Relaxed point defects in ZnIn2GeN4 (I-42m)

Each is one defect in a periodic cell, named by the atoms that it adds and removes. Nearby atoms may have rearranged, and its site needn't be the most stable one. Unless it was free, the lattice is the bulk crystal's, which may come from another functional.

One N vacancy (Ge8In16N31Zn8, charge +3), loosely relaxed in r2SCAN:
63
Lattice="-9.5482 0 0 0 -9.5482 0 -4.7741 -4.7741 9.3958" pbc="T T T"
Zn -4.768 -4.768 -0.001
Ge -2.391 -2.39 -0.001
N -1.282 -8.293 1.026
N -6.034 -8.239 1.03
N -8.243 -6.028 1.025
N -3.494 -6.039 1.034
N -6.042 -3.491 1.034
N -1.279 -3.507 1.038
N -8.298 -1.28 1.027
N -3.506 -1.278 1.038
In -6.991 -9.679 2.17
In -9.677 -6.99 2.173
In -2.423 -9.54 2.329
In -4.751 -7.141 2.343
In -7.14 -4.753 2.342
In -2.404 -4.758 2.344
In -9.541 -2.425 2.329
In -4.758 -2.404 2.343
N -10.685 -10.687 3.617
N -5.84 -5.842 3.629
N -8.431 -3.672 3.65
N -5.92 -10.656 3.674
N -3.669 -8.435 3.65
N -10.653 -5.92 3.673
N -3.644 -3.646 3.665
Ge -4.777 -9.53 4.693
Zn -2.431 -7.161 4.688
Ge -9.529 -4.777 4.692
Ge -4.749 -4.747 4.709
Zn -7.159 -2.433 4.688
Zn -2.432 -2.428 4.734
Ge -9.802 -9.803 4.924
Zn -6.909 -6.907 4.903
N -8.429 -10.681 5.737
N -3.671 -10.65 5.73
N -10.677 -8.428 5.735
N -5.912 -8.421 5.721
N -8.421 -5.914 5.725
N -3.659 -5.889 5.737
N -10.648 -3.67 5.729
N -5.888 -3.66 5.738
In -4.779 -11.938 7.046
In -11.938 -4.779 7.044
In -9.562 -11.994 7.094
In -11.99 -9.563 7.092
In -7.163 -9.532 7.06
In -9.534 -7.162 7.064
In -4.765 -7.146 7.067
In -7.144 -4.765 7.069
N -10.813 -10.818 8.347
N -6.046 -10.818 8.345
N -10.82 -6.047 8.347
N -13.049 -13.051 8.351
N -8.267 -13.065 8.371
N -13.061 -8.271 8.367
N -8.278 -8.28 8.358
N -6.047 -6.052 8.363
Ge -11.938 -11.935 9.365
Ge -7.172 -11.913 9.378
Zn -4.801 -9.527 9.375
Ge -11.92 -7.171 9.379
Zn -9.528 -4.8 9.378
Zn -4.777 -4.776 9.375

One N vacancy (Ge8In16N31Zn8, charge +1), loosely relaxed in r2SCAN:
63
Lattice="-9.5482 0 0 0 -9.5482 0 -4.7741 -4.7741 9.3958" pbc="T T T"
Zn -0.001 -9.546 -0.001
Ge -2.373 -7.154 0.007
Zn -4.772 -4.77 0.005
Zn -0.01 -4.794 0.008
Ge -7.153 -2.367 0.012
Zn -4.799 -0.014 0.02
N -8.285 -6.074 1.046
N -3.498 -6.047 1.033
N -6.047 -3.495 1.036
N -1.281 -3.515 1.029
N -3.513 -1.284 1.031
N -6.077 -8.288 1.056
N -1.261 -8.27 1.054
N -8.275 -1.255 1.06
In -2.412 -9.546 2.318
In -4.768 -7.169 2.322
In -7.168 -4.771 2.321
In -2.364 -4.802 2.347
In -9.548 -2.414 2.32
In -4.802 -2.364 2.35
In -7.277 -9.452 2.416
In -9.456 -7.272 2.408
N -10.708 -10.708 3.624
N -5.937 -10.609 3.644
N -3.661 -8.431 3.648
N -10.609 -5.939 3.644
N -5.851 -5.853 3.617
N -8.428 -3.666 3.647
N -3.65 -3.652 3.635
Ge -9.65 -9.65 4.714
Ge -4.783 -9.531 4.68
Zn -2.398 -7.156 4.677
Ge -9.531 -4.785 4.679
Ge -4.753 -4.749 4.688
Zn -7.161 -2.396 4.679
Zn -2.412 -2.414 4.701
Zn -6.955 -6.956 4.845
N -8.449 -10.661 5.711
N -3.672 -10.646 5.727
N -10.652 -8.433 5.708
N -5.903 -8.412 5.726
N -8.413 -5.907 5.728
N -3.661 -5.888 5.726
N -10.646 -3.678 5.724
N -5.888 -3.658 5.728
In -4.774 -11.933 7.041
In -7.17 -9.545 7.04
In -9.544 -7.166 7.048
In -11.935 -4.778 7.039
In -9.553 -11.959 7.06
In -11.945 -9.551 7.054
In -4.755 -7.152 7.07
In -7.153 -4.757 7.071
N -13.049 -13.054 8.34
N -10.821 -10.826 8.35
N -6.053 -10.822 8.336
N -8.279 -8.283 8.346
N -10.821 -6.051 8.341
N -8.282 -13.057 8.375
N -13.038 -8.269 8.368
N -6.051 -6.054 8.359
Ge -11.943 -11.944 9.387
Ge -7.171 -7.172 9.394

One N vacancy (Ge8In16N31Zn8, charge -1), loosely relaxed in r2SCAN:
63
Lattice="-9.5482 0 0 0 -9.5482 0 -4.7741 -4.7741 9.3958" pbc="T T T"
Zn -9.549 -9.541 0.014
Ge -2.376 -7.164 0.021
Ge -7.157 -2.355 0.013
Ge -2.4 -2.386 0.005
Zn -4.802 -0.02 0.035
N -8.279 -5.988 0.96
N -3.503 -6.04 1.034
N -6.04 -3.48 1.033
N -1.279 -3.508 1.025
N -6.094 -8.295 1.057
N -1.253 -8.259 1.074
N -8.277 -1.257 1.069
N -3.503 -1.278 1.055
In -4.776 -7.18 2.312
In -7.167 -4.771 2.306
In -2.37 -4.791 2.347
In -9.554 -2.407 2.341
In -2.374 -9.554 2.357
In -9.392 -7.212 2.363
In -4.819 -2.339 2.363
In -7.387 -9.386 2.478
N -5.973 -10.591 3.64
N -3.672 -8.436 3.649
N -10.614 -5.934 3.622
N -5.845 -5.847 3.61
N -8.424 -3.675 3.645
N -3.661 -3.641 3.636
N -10.712 -10.741 3.673
Ge -9.489 -9.675 4.662
Ge -4.806 -9.532 4.679
Zn -11.908 -7.188 4.667
Ge -9.543 -4.788 4.672
Ge -4.744 -4.757 4.684
Zn -7.159 -2.405 4.698
Zn -2.42 -2.41 4.721
Zn -7.001 -6.964 4.795
N -3.7 -10.642 5.736
N -10.614 -8.486 5.68
N -5.933 -8.403 5.717
N -8.424 -5.902 5.728
N -3.645 -5.901 5.707
N -10.661 -3.694 5.727
N -5.877 -3.672 5.732
N -8.422 -10.76 5.793
In -11.92 -9.552 7.028
In -7.187 -9.561 7.043
In -9.558 -7.191 7.024
In -4.767 -7.148 7.049
In -11.938 -4.786 7.044
In -9.553 -11.995 7.088
In -4.785 -11.931 7.055
In -7.165 -4.754 7.071
N -13.052 -13.056 8.343
N -10.818 -10.829 8.347
N -8.279 -8.27 8.349
N -13.023 -8.241 8.335
N -10.811 -6.053 8.341
N -8.277 -13.087 8.414
N -6.058 -10.82 8.351
N -6.05 -6.049 8.359
Ge -11.945 -11.931 9.387
Zn -9.55 -9.543 9.391
Zn -4.784 -9.529 9.365

One N vacancy (Ge8In16N31Zn8, charge +2, atomic moments summing to 0.6 μB), relaxed in r2SCAN:
63
Lattice="-9.5482 0 0 0 -9.5482 0 -4.7741 -4.7741 9.3958" pbc="T T T"
Ge -2.376 -7.144 0
Zn -4.769 -4.768 0.004
Zn -0.016 -4.775 0.001
Ge -7.148 -2.373 0.002
Zn -4.778 -0.018 0.01
N -6.057 -8.266 1.041
N -1.268 -8.284 1.042
N -8.266 -6.054 1.036
N -3.494 -6.042 1.032
N -6.045 -3.491 1.033
N -1.28 -3.512 1.033
N -8.287 -1.265 1.045
N -3.51 -1.283 1.034
In -7.187 -9.522 2.325
In -2.419 -9.544 2.322
In -9.525 -7.181 2.323
In -4.758 -7.156 2.328
In -7.155 -4.76 2.328
In -2.376 -4.788 2.344
In -9.545 -2.421 2.322
In -4.789 -2.375 2.345
N -10.703 -10.705 3.624
N -3.664 -8.432 3.648
N -5.845 -5.847 3.618
N -8.429 -3.668 3.648
N -3.648 -3.65 3.644
N -5.936 -10.623 3.654
N -10.622 -5.935 3.654
Ge -4.782 -9.529 4.683
Zn -2.411 -7.157 4.678
Ge -9.529 -4.782 4.683
Ge -4.752 -4.749 4.694
Zn -7.158 -2.411 4.679
Zn -2.431 -2.427 4.722
Ge -9.723 -9.724 4.816
Zn -6.939 -6.938 4.859
N -8.436 -10.673 5.728
N -3.672 -10.647 5.727
N -10.666 -8.431 5.724
N -5.908 -8.416 5.721
N -8.416 -5.911 5.725
N -3.659 -5.888 5.729
N -10.647 -3.672 5.725
N -5.888 -3.659 5.73
In -4.777 -11.936 7.043
In -11.937 -4.779 7.041
In -9.556 -11.978 7.078
In -11.969 -9.556 7.074
In -7.163 -9.538 7.051
In -9.539 -7.162 7.057
In -4.761 -7.15 7.065
In -7.149 -4.761 7.068
N -13.047 -13.051 8.343
N -10.815 -10.821 8.346
N -6.045 -10.817 8.341
N -10.818 -6.045 8.344
N -8.27 -13.059 8.377
N -13.048 -8.267 8.371
N -8.279 -8.282 8.35
N -6.051 -6.055 8.357
Ge -11.939 -11.938 9.374
Ge -7.169 -7.17 9.394
Zn -4.777 -4.777 9.379

One Zn vacancy (Ge8In16N32Zn7, charge -2), relaxed in r2SCAN:
63
Lattice="-9.5482 0 0 0 -9.5482 0 -4.7741 -4.7741 9.3958" pbc="T T T"
Ge -2.425 -7.126 0.026
Ge -7.128 -2.423 0.025
N -6.032 -8.249 1.037
N -8.25 -6.03 1.034
N -3.551 -6 1.049
N -6.003 -3.55 1.05
N -1.301 -3.52 1.038
N -3.522 -1.3 1.036
N -1.395 -8.156 1.114
N -8.155 -1.396 1.117
In -2.368 -9.551 2.29
In -7.181 -9.548 2.291
In -9.549 -7.183 2.289
In -9.552 -2.369 2.292
In -4.765 -7.161 2.361
In -7.161 -4.766 2.362
In -2.391 -4.785 2.361
In -4.786 -2.392 2.362
N -10.669 -10.67 3.641
N -8.428 -8.43 3.639
N -5.893 -10.649 3.652
N -3.656 -8.454 3.652
N -10.645 -5.894 3.651
N -5.886 -5.887 3.673
N -8.45 -3.657 3.652
N -3.665 -3.666 3.674
Zn -11.939 -11.939 4.713
Ge -9.55 -9.548 4.667
Ge -4.775 -9.55 4.695
Zn -7.16 -7.16 4.713
Zn -2.386 -7.164 4.682
Ge -9.55 -4.775 4.694
Ge -4.777 -4.775 4.722
Zn -7.164 -2.385 4.682
N -8.44 -10.659 5.717
N -3.678 -10.668 5.74
N -10.66 -8.439 5.716
N -5.873 -8.432 5.737
N -8.432 -5.872 5.739
N -10.668 -3.679 5.737
N -3.657 -5.896 5.751
N -5.896 -3.656 5.751
In -9.559 -11.936 7.028
In -11.934 -9.559 7.028
In -7.164 -9.54 7.028
In -9.539 -7.165 7.028
In -4.776 -11.959 7.1
In -4.776 -7.143 7.1
In -11.956 -4.777 7.098
In -7.141 -4.777 7.101
N -12.933 -12.937 8.28
N -10.773 -10.776 8.339
N -8.323 -8.327 8.34
N -6.165 -6.168 8.281
N -8.293 -13.026 8.353
N -6.073 -10.805 8.354
N -13.024 -8.296 8.353
N -10.802 -6.075 8.353
Ge -11.902 -11.901 9.362
Zn -9.55 -9.549 9.393
Zn -4.776 -9.549 9.395
Ge -7.2 -7.198 9.365
Zn -9.55 -4.774 9.394

One Zn vacancy (Ge8In16N32Zn7, charge -1, atomic moments summing to 0.7 μB), relaxed in r2SCAN:
63
Lattice="-9.5482 0 0 0 -9.5482 0 -4.7741 -4.7741 9.3958" pbc="T T T"
Ge -7.118 -2.435 0.008
N -6.032 -8.253 1.035
N -8.254 -6.03 1.036
N -3.541 -6.009 1.045
N -1.297 -3.519 1.037
N -3.522 -1.296 1.038
N -1.421 -8.13 1.132
N -6.003 -3.549 1.053
N -8.137 -1.414 1.131
In -2.382 -9.563 2.309
In -7.171 -9.54 2.306
In -9.535 -7.169 2.307
In -9.559 -2.38 2.307
In -4.772 -7.16 2.362
In -7.162 -4.768 2.367
In -2.391 -4.779 2.362
In -4.785 -2.39 2.367
N -10.667 -10.669 3.641
N -8.43 -8.432 3.64
N -10.652 -5.895 3.649
N -5.894 -10.65 3.656
N -3.656 -8.447 3.65
N -5.885 -5.888 3.671
N -8.449 -3.657 3.657
N -3.664 -3.666 3.672
Zn -11.94 -11.94 4.71
Ge -9.551 -9.548 4.671
Ge -4.774 -9.547 4.695
Zn -7.159 -7.159 4.71
Zn -2.386 -7.164 4.689
Ge -9.552 -4.778 4.696
Ge -4.776 -4.776 4.719
Zn -7.166 -2.385 4.686
N -8.441 -10.659 5.719
N -3.674 -10.666 5.736
N -10.66 -8.439 5.718
N -5.871 -8.424 5.738
N -8.434 -5.878 5.736
N -10.675 -3.681 5.737
N -5.894 -3.658 5.747
N -3.658 -5.894 5.751
In -9.563 -11.938 7.021
In -11.932 -9.561 7.027
In -7.162 -9.537 7.021
In -9.538 -7.167 7.028
In -4.779 -11.951 7.082
In -4.766 -7.147 7.091
In -11.951 -4.787 7.092
In -7.149 -4.773 7.082
N -8.294 -13.031 8.345
N -12.93 -12.93 8.275
N -10.777 -10.785 8.344
N -6.068 -10.804 8.345
N -8.313 -8.321 8.345
N -6.172 -6.17 8.275
N -13.025 -8.298 8.352
N -10.802 -6.076 8.353
Ge -11.898 -11.896 9.377
Ge -7.209 -11.89 9.385
Zn -9.551 -9.548 9.389
Zn -4.775 -9.549 9.393
Ge -7.204 -7.201 9.38
Zn -9.55 -4.775 9.393

One Ge vacancy (Ge7In16N32Zn8, charge -4), loosely relaxed in r2SCAN:
63
Lattice="-9.5482 0 0 0 -9.5482 0 -4.7741 -4.7741 9.3958" pbc="T T T"
Zn -9.553 -9.548 0.029
Ge -2.389 -7.162 0.012
Ge -7.166 -2.385 0.013
N -6.045 -8.285 0.998
N -8.286 -6.049 1.002
N -3.511 -6.041 1.044
N -6.044 -3.507 1.047
N -1.267 -3.506 0.997
N -3.501 -1.264 1.003
N -1.282 -8.269 1.068
N -8.273 -1.278 1.065
In -4.803 -7.178 2.328
In -7.176 -4.806 2.327
In -2.373 -4.749 2.326
In -4.745 -2.374 2.327
In -2.336 -9.583 2.427
In -7.205 -9.517 2.416
In -9.517 -7.212 2.424
In -9.583 -2.346 2.415
N -10.828 -10.841 3.625
N -5.852 -10.675 3.63
N -3.693 -8.424 3.635
N -8.257 -8.268 3.623
N -10.675 -5.857 3.634
N -5.858 -5.861 3.635
N -8.425 -3.698 3.629
N -3.689 -3.693 3.634
Ge -4.777 -9.548 4.695
Zn -7.131 -7.126 4.68
Zn -2.421 -7.128 4.72
Ge -9.551 -4.773 4.694
Ge -4.778 -4.773 4.694
Zn -7.137 -2.417 4.71
Zn -2.424 -2.422 4.677
N -5.866 -3.684 5.75
N -8.274 -10.825 5.766
N -3.701 -10.674 5.758
N -5.855 -8.422 5.756
N -10.829 -8.27 5.766
N -3.695 -5.855 5.758
N -8.426 -5.85 5.758
N -10.677 -3.696 5.757
In -9.522 -11.889 6.97
In -7.21 -9.578 6.97
In -11.891 -9.519 6.969
In -9.582 -7.206 6.97
In -4.806 -11.922 7.063
In -4.748 -7.177 7.063
In -11.923 -4.803 7.065
In -7.177 -4.745 7.062
N -13.058 -13.057 8.346
N -10.828 -10.827 8.326
N -8.272 -8.27 8.324
N -6.043 -6.042 8.343
N -8.286 -13.05 8.385
N -6.049 -10.814 8.386
N -13.05 -8.285 8.389
N -10.814 -6.048 8.391
Ge -11.936 -11.934 9.377
Zn -4.775 -9.551 9.393
Zn -9.552 -9.546 9.365
Ge -7.165 -7.162 9.376
Zn -9.547 -4.775 9.394

One Ge vacancy (Ge7In16N32Zn8, charge -2, atomic moments summing to 1.4 μB), loosely relaxed in r2SCAN:
63
Lattice="-9.5482 0 0 0 -9.5482 0 -4.7741 -4.7741 9.3958" pbc="T T T"
Zn -9.549 -9.55 0.011
Ge -7.156 -2.395 0.005
N -6.058 -8.288 1.031
N -1.281 -8.269 1.046
N -8.277 -6.051 1.018
N -3.509 -6.042 1.047
N -6.042 -3.509 1.046
N -1.262 -3.492 1.032
N -3.5 -1.274 1.017
N -8.272 -1.279 1.054
In -4.795 -7.165 2.333
In -7.164 -4.794 2.336
In -2.384 -4.756 2.332
In -4.757 -2.387 2.335
In -7.161 -9.577 2.387
In -2.398 -9.527 2.361
In -9.571 -7.154 2.362
In -9.522 -2.389 2.389
N -10.902 -10.886 3.533
N -8.211 -8.198 3.533
N -5.85 -10.681 3.649
N -3.692 -8.422 3.643
N -10.676 -5.858 3.644
N -5.868 -5.873 3.649
N -3.678 -3.684 3.648
N -8.418 -3.7 3.65
Ge -4.773 -9.548 4.704
Zn -7.113 -7.112 4.735
Zn -2.434 -7.116 4.689
Ge -9.55 -4.776 4.705
Ge -4.776 -4.775 4.71
Zn -7.136 -2.413 4.739
Zn -2.44 -2.439 4.733
N -8.323 -10.778 5.711
N -3.687 -10.673 5.761
N -5.864 -8.428 5.756
N -10.846 -8.252 5.778
N -8.426 -5.864 5.762
N -3.682 -5.869 5.756
N -10.672 -3.687 5.756
N -5.864 -3.686 5.762
In -9.508 -11.884 6.969
In -7.216 -9.592 6.968
In -11.894 -9.541 6.998
In -9.559 -7.203 6.999
In -4.802 -11.924 7.071
In -4.753 -7.177 7.064
In -11.924 -4.797 7.064
In -7.174 -4.749 7.07
N -10.818 -10.835 8.337
N -8.263 -8.28 8.336
N -13.053 -13.058 8.352
N -8.293 -13.049 8.383
N -6.05 -10.806 8.384
N -13.044 -8.291 8.378
N -10.809 -6.054 8.379
N -6.041 -6.047 8.351
Ge -11.934 -11.94 9.382
Ge -7.173 -11.926 9.394
Zn -9.547 -9.551 9.373
Zn -4.776 -9.548 9.394
Ge -7.159 -7.165 9.381
Zn -9.551 -4.774 9.394

One Ge vacancy (Ge7In16N32Zn8, charge -3, atomic moments summing to 0.7 μB), relaxed in r2SCAN:
63
Lattice="-9.5482 0 0 0 -9.5482 0 -4.7741 -4.7741 9.3958" pbc="T T T"
Zn -9.548 -9.553 0.027
Ge -2.389 -7.162 0.002
Ge -7.162 -2.389 0.013
N -6.056 -8.305 1.01
N -8.278 -6.042 0.99
N -3.507 -6.044 1.041
N -6.041 -3.511 1.04
N -1.245 -3.495 1.01
N -3.509 -1.272 0.99
N -1.28 -8.272 1.051
N -8.269 -1.282 1.065
In -4.808 -7.179 2.318
In -7.174 -4.805 2.329
In -2.372 -4.743 2.317
In -4.746 -2.376 2.328
In -2.353 -9.577 2.386
In -7.22 -9.526 2.436
In -9.523 -7.198 2.385
In -9.574 -2.331 2.436
N -10.856 -10.82 3.622
N -5.849 -10.67 3.634
N -3.684 -8.422 3.628
N -8.28 -8.244 3.621
N -10.675 -5.865 3.626
N -5.859 -5.869 3.634
N -8.427 -3.7 3.634
N -3.683 -3.692 3.632
Ge -4.772 -9.543 4.689
Zn -7.13 -7.13 4.678
Zn -2.451 -7.096 4.651
Ge -9.555 -4.778 4.689
Ge -4.772 -4.779 4.683
Zn -7.135 -2.414 4.716
Zn -2.422 -2.423 4.678
N -5.855 -8.422 5.749
N -3.681 -5.869 5.745
N -10.677 -3.697 5.749
N -5.857 -3.693 5.742
N -8.266 -10.833 5.778
N -3.698 -10.677 5.754
N -8.423 -5.853 5.754
N -10.939 -8.16 5.892
In -9.515 -11.91 6.974
In -11.932 -9.586 7.025
In -7.188 -9.586 6.975
In -9.513 -7.167 7.027
In -4.812 -11.934 7.061
In -4.755 -7.17 7.055
In -11.929 -4.795 7.057
In -7.165 -4.739 7.06
N -13.057 -13.061 8.344
N -10.814 -10.845 8.333
N -8.253 -8.285 8.333
N -6.038 -6.043 8.343
N -8.286 -13.06 8.387
N -6.039 -10.813 8.387
N -13.041 -8.282 8.366
N -10.817 -6.058 8.368
Ge -11.936 -11.948 9.385
Zn -9.544 -9.553 9.372
Zn -4.774 -9.549 9.393
Ge -7.15 -7.163 9.385
Zn -9.55 -4.776 9.393

One Ge vacancy (Ge7In16N32Zn8, charge -1, atomic moments summing to 2.1 μB), loosely relaxed in r2SCAN:
63
Lattice="-9.5482 0 0 0 -9.5482 0 -4.7741 -4.7741 9.3958" pbc="T T T"
Zn -9.552 -9.547 0.01
Ge -2.397 -7.155 0.003
N -6.052 -8.287 1.022
N -1.282 -8.268 1.044
N -8.286 -6.05 1.016
N -3.509 -6.041 1.039
N -6.046 -3.504 1.039
N -1.264 -3.499 1.021
N -8.273 -1.277 1.041
N -3.5 -1.264 1.015
In -4.794 -7.167 2.33
In -7.168 -4.794 2.326
In -2.384 -4.758 2.33
In -4.757 -2.382 2.325
In -7.174 -9.56 2.372
In -2.378 -9.541 2.37
In -9.557 -7.174 2.372
In -9.539 -2.377 2.37
N -10.854 -10.856 3.57
N -5.864 -10.676 3.638
N -3.686 -8.426 3.639
N -8.244 -8.246 3.574
N -10.672 -5.864 3.639
N -5.876 -5.875 3.641
N -8.422 -3.686 3.638
N -3.678 -3.676 3.64
Ge -4.777 -9.548 4.69
Zn -7.125 -7.115 4.72
Zn -2.438 -7.112 4.666
Ge -9.55 -4.773 4.69
Ge -4.778 -4.773 4.691
Zn -7.104 -2.445 4.66
Zn -2.436 -2.426 4.716
N -3.694 -10.675 5.747
N -5.863 -8.421 5.742
N -8.425 -5.857 5.748
N -3.681 -5.868 5.741
N -10.678 -3.687 5.741
N -5.872 -3.679 5.746
N -10.874 -8.226 5.843
N -8.201 -10.898 5.872
In -9.584 -11.947 7.034
In -11.939 -9.569 7.022
In -7.151 -9.517 7.034
In -9.531 -7.16 7.022
In -4.794 -11.934 7.06
In -4.758 -7.16 7.053
In -11.938 -4.79 7.054
In -7.164 -4.757 7.06
N -13.056 -13.056 8.348
N -8.274 -8.271 8.348
N -6.042 -6.044 8.348
N -8.284 -13.046 8.367
N -10.829 -10.825 8.35
N -6.053 -10.815 8.367
N -13.048 -8.282 8.363
N -10.817 -6.05 8.363
Ge -11.946 -11.944 9.389
Zn -9.552 -9.547 9.386
Zn -4.775 -9.548 9.394
Ge -11.933 -7.165 9.394
Ge -7.155 -7.154 9.388
Zn -9.551 -4.775 9.394

One In vacancy (Ge8In15N32Zn8, charge -3), loosely relaxed in r2SCAN:
63
Lattice="-9.5482 0 0 0 -9.5482 0 -4.7741 -4.7741 9.3958" pbc="T T T"
Zn -9.549 -9.472 0.031
Zn -4.769 -9.545 0.018
Ge -2.359 -7.19 0.012
Ge -7.191 -7.128 0.011
Zn -9.55 -4.846 0.031
Zn -4.78 -4.776 0.02
Ge -7.165 -2.383 0.014
Ge -2.385 -2.389 0.015
N -6.052 -8.272 1.031
N -1.255 -8.266 0.976
N -8.294 -6.052 0.972
N -3.496 -6.047 1.031
N -1.27 -3.513 1.04
N -8.277 -1.258 1.038
N -6.07 -3.506 1.065
N -3.48 -1.267 1.063
In -2.286 -9.447 2.323
In -4.775 -7.159 2.341
In -7.264 -4.872 2.324
In -9.547 -2.384 2.35
In -4.773 -2.388 2.347
In -7.261 -9.44 2.369
In -2.283 -4.882 2.37
N -5.895 -10.638 3.626
N -3.647 -3.682 3.628
N -10.66 -10.655 3.659
N -8.437 -8.406 3.72
N -3.649 -8.43 3.653
N -10.648 -5.915 3.72
N -5.897 -5.887 3.653
N -8.434 -3.662 3.661
Ge -9.519 -9.511 4.676
Ge -4.774 -9.542 4.676
Zn -11.865 -7.156 4.668
Zn -7.231 -7.156 4.67
Ge -9.577 -4.802 4.679
Ge -4.775 -4.773 4.676
Zn -7.164 -2.377 4.677
Zn -2.383 -2.39 4.677
N -8.436 -10.678 5.742
N -3.665 -10.66 5.731
N -5.873 -8.432 5.737
N -3.678 -5.883 5.739
N -5.884 -3.655 5.729
N -10.662 -3.636 5.744
N -10.665 -8.459 5.77
N -8.432 -5.855 5.773
In -9.545 -11.934 7.042
In -7.172 -9.543 7.023
In -9.547 -7.16 7.035
In -4.773 -7.16 7.044
In -11.924 -4.777 7.024
In -4.773 -11.933 7.05
In -11.94 -9.557 7.065
In -7.153 -4.762 7.066
N -8.297 -13.053 8.343
N -13.02 -13.049 8.316
N -10.797 -10.82 8.341
N -6.075 -10.821 8.315
N -13.047 -8.258 8.35
N -8.276 -8.273 8.356
N -10.818 -6.051 8.356
N -6.048 -6.066 8.351

One In vacancy (Ge8In15N32Zn8, charge -2, atomic moments summing to 0.7 μB), loosely relaxed in r2SCAN:
63
Lattice="-9.5482 0 0 0 -9.5482 0 -4.7741 -4.7741 9.3958" pbc="T T T"
Zn -9.52 -9.516 0.013
Zn -4.775 -9.548 0.018
Zn -4.774 -4.772 0.021
Zn -0.03 -4.802 0.015
Ge -7.165 -2.39 0.017
Ge -2.385 -2.381 0.017
N -1.256 -8.292 0.923
N -8.287 -6.024 0.919
N -6.057 -8.277 1.041
N -3.489 -6.04 1.041
N -1.278 -3.501 1.049
N -8.271 -1.27 1.047
N -6.077 -3.528 1.071
N -3.474 -1.246 1.068
In -4.773 -7.16 2.345
In -7.254 -9.459 2.384
In -2.285 -9.453 2.351
In -7.263 -4.865 2.356
In -2.288 -4.861 2.388
In -9.549 -2.385 2.36
In -4.773 -2.386 2.351
N -5.891 -10.644 3.633
N -3.655 -3.677 3.634
N -10.655 -10.653 3.665
N -8.441 -8.403 3.706
N -3.643 -8.425 3.652
N -10.644 -5.919 3.705
N -5.9 -5.895 3.653
N -8.44 -3.665 3.668
Zn -7.166 -11.924 4.681
Ge -9.516 -9.506 4.678
Ge -4.77 -9.541 4.676
Zn -11.864 -7.152 4.668
Zn -7.231 -7.162 4.672
Ge -9.585 -4.807 4.681
Ge -4.778 -4.775 4.679
Zn -2.382 -2.392 4.68
N -3.661 -10.659 5.728
N -5.87 -8.43 5.734
N -3.681 -5.889 5.737
N -5.889 -3.657 5.728
N -8.44 -10.674 5.751
N -10.664 -8.455 5.767
N -8.434 -5.858 5.769
N -10.657 -3.636 5.753
In -4.774 -11.934 7.034
In -7.174 -9.528 7.016
In -9.547 -7.159 7.033
In -4.774 -7.161 7.043
In -11.921 -4.791 7.014
In -9.547 -11.932 7.05
In -11.938 -9.554 7.053
In -7.156 -4.765 7.056
N -13.031 -13.064 8.307
N -6.063 -10.805 8.309
N -8.281 -13.051 8.364
N -10.815 -10.818 8.363
N -13.049 -8.271 8.358
N -8.277 -8.266 8.363
N -10.819 -6.057 8.363
N -6.046 -6.054 8.357
Ge -11.951 -11.953 9.381
Ge -7.144 -11.917 9.385

One interstitial N atom (Ge8In16N33Zn8, charge +1, atomic moments summing to 1.4 μB), loosely relaxed in r2SCAN:
65
Lattice="-9.5482 0 0 0 -9.5482 0 -4.7741 -4.7741 9.3958" pbc="T T T"
Zn -0.023 -9.549 0.015
Zn -4.79 -4.772 0.014
Ge -7.171 -2.413 0.005
Ge -2.411 -2.39 0.003
N -6.01 -8.257 0.983
N -1.341 -8.29 1.01
N -8.283 -6.019 1.009
N -1.296 -3.502 1.045
N -8.302 -1.294 1.036
N -3.528 -1.281 1.04
N -3.525 -6.039 1.054
N -6.064 -3.508 1.06
In -7.011 -9.652 2.184
In -9.699 -7.024 2.187
In -2.428 -9.556 2.354
In -4.794 -7.155 2.361
In -7.177 -4.784 2.367
In -2.419 -4.757 2.361
In -9.574 -2.399 2.363
In -4.779 -2.403 2.362
N -8.893 -8.741 3.433
N -7.829 -7.994 3.515
N -10.8 -10.774 3.676
N -5.911 -10.664 3.675
N -3.686 -8.435 3.665
N -10.68 -5.898 3.674
N -5.833 -5.821 3.661
N -8.453 -3.669 3.67
N -3.662 -3.645 3.673
Ge -4.798 -9.535 4.713
Zn -2.429 -7.162 4.71
Ge -9.562 -4.777 4.712
Ge -4.758 -4.735 4.721
Zn -7.184 -2.395 4.703
Zn -2.467 -2.429 4.741
Ge -9.778 -9.736 4.808
Zn -6.939 -6.917 4.916
N -8.483 -10.679 5.744
N -5.905 -3.649 5.749
N -3.709 -10.659 5.763
N -10.725 -8.456 5.765
N -5.885 -8.42 5.786
N -8.447 -5.879 5.774
N -3.67 -5.879 5.756
N -10.686 -3.682 5.754
In -7.198 -9.544 7.045
In -9.589 -11.966 7.071
In -4.808 -11.936 7.075
In -12.003 -9.564 7.092
In -9.569 -7.18 7.052
In -4.765 -7.137 7.091
In -11.951 -4.785 7.075
In -7.165 -4.751 7.077
N -13.07 -13.053 8.372
N -8.304 -13.051 8.352
N -10.836 -10.813 8.358
N -6.09 -10.819 8.359
N -13.076 -8.275 8.38
N -8.297 -8.281 8.361
N -10.837 -6.069 8.366
N -6.068 -6.044 8.373
Ge -11.947 -11.93 9.384
Ge -7.22 -11.925 9.384
Zn -4.82 -9.525 9.374
Zn -9.53 -4.795 9.365
